Relaxed structures: Im-3m W(110) on P-4m2 AlInP2(112) [zincblende (110)]

6 cells of W(110) on 1 of AlInP2(112), with [1-1-1] along [1-10]; the film is strained by +3.7% and +3.4% in the plane and −2.5% along its normal. The learned potential PET-MAD placed the film on the substrate, for up to three pairs of terminations. DFT then relaxed up to 6 Å on each side of the interface, with the rest of the substrate held and the rest of the film rigid, and the same atoms of each slab alone.

The interface (Al9In9P18W36), relaxed in r2SCAN+rVV10:
72
Lattice="5.6563 0 0 0 8.0216 0 0 0 43.2" pbc="T T F"
P 4.181 5.844 7.012
P 3.98 2.04 7.174
Al 5.234 3.911 7.737
In 5.264 7.989 7.691
Al 2.815 1.945 9.235
P 1.394 3.85 9.213
In 2.826 5.938 9.187
P 1.422 0.022 9.405
P 4.225 1.855 11.188
In 5.631 3.963 11.33
Al 5.641 7.956 11.322
P 4.2 6.053 11.358
P 1.414 7.875 13.212
In 2.828 1.949 13.302
Al 2.828 5.96 13.302
P 1.414 4.045 13.392
P 4.242 5.881 15.218
Al 0 3.966 15.308
In 0 7.977 15.308
P 4.242 2.051 15.398
P 1.414 3.887 17.223
Al 2.828 1.972 17.313
In 2.828 5.983 17.313
P 1.414 0.057 17.403
P 4.253 1.871 19.171
In 5.647 3.962 19.343
Al 5.635 8.002 19.264
P 4.232 6.086 19.491
P 1.268 7.927 21.22
P 1.664 3.893 21.26
Al 2.675 6.023 21.334
In 3.099 1.706 21.424
In 5.231 0.495 23.06
Al 0.987 3.811 23.46
P 4.316 3.215 23.681
P 2.99 6.273 23.742
W 2.878 2.379 25.441
W 4.793 5.04 25.39
W 0.122 2.282 25.491
W 1.915 5.062 25.526
W 1.085 7.692 25.456
W 3.888 7.708 25.46
W 1.987 0.989 27.602
W 4.8 1.017 27.616
W 1.008 3.667 27.626
W 3.849 3.687 27.576
W 0.089 6.365 27.588
W 2.944 6.365 27.635
W 0.085 2.339 29.778
W 2.918 2.346 29.787
W 1.979 5.013 29.784
W 4.81 5.017 29.784
W 1.036 7.688 29.779
W 3.869 7.693 29.793
W 1.978 1.003 31.957
W 4.806 1.003 31.957
W 1.036 3.677 31.957
W 3.864 3.677 31.957
W 0.093 6.351 31.957
W 2.921 6.351 31.957
W 0.095 2.342 34.139
W 2.923 2.342 34.139
W 1.98 5.015 34.139
W 4.808 5.015 34.139
W 1.038 7.689 34.139
W 3.866 7.689 34.139
W 1.979 1.008 36.221
W 4.807 1.008 36.221
W 1.036 3.682 36.221
W 3.864 3.682 36.221
W 0.093 6.356 36.221
W 2.921 6.356 36.221

The strained slab of Im-3m W(110) alone (W36), relaxed in r2SCAN+rVV10:
36
Lattice="5.6563 0 0 0 8.0216 0 0 0 24" pbc="T T F"
W 0.091 2.331 6.656
W 2.919 2.331 6.656
W 1.977 5.005 6.656
W 4.805 5.005 6.656
W 1.034 7.678 6.656
W 3.862 7.678 6.656
W 1.976 0.994 8.724
W 4.804 0.994 8.724
W 1.034 3.668 8.724
W 3.862 3.668 8.724
W 0.091 6.341 8.724
W 2.919 6.341 8.724
W 0.091 2.331 10.926
W 2.919 2.331 10.926
W 1.976 5.005 10.926
W 4.804 5.005 10.926
W 1.033 7.678 10.926
W 3.861 7.678 10.926
W 1.976 0.994 13.088
W 4.804 0.994 13.088
W 1.033 3.668 13.088
W 3.861 3.668 13.088
W 0.091 6.341 13.088
W 2.919 6.341 13.088
W 0.092 2.332 15.27
W 2.921 2.332 15.27
W 1.978 5.006 15.27
W 4.806 5.006 15.27
W 1.035 7.68 15.27
W 3.863 7.68 15.27
W 1.976 0.998 17.352
W 4.804 0.998 17.352
W 1.034 3.672 17.352
W 3.862 3.672 17.352
W 0.091 6.346 17.352
W 2.919 6.346 17.352
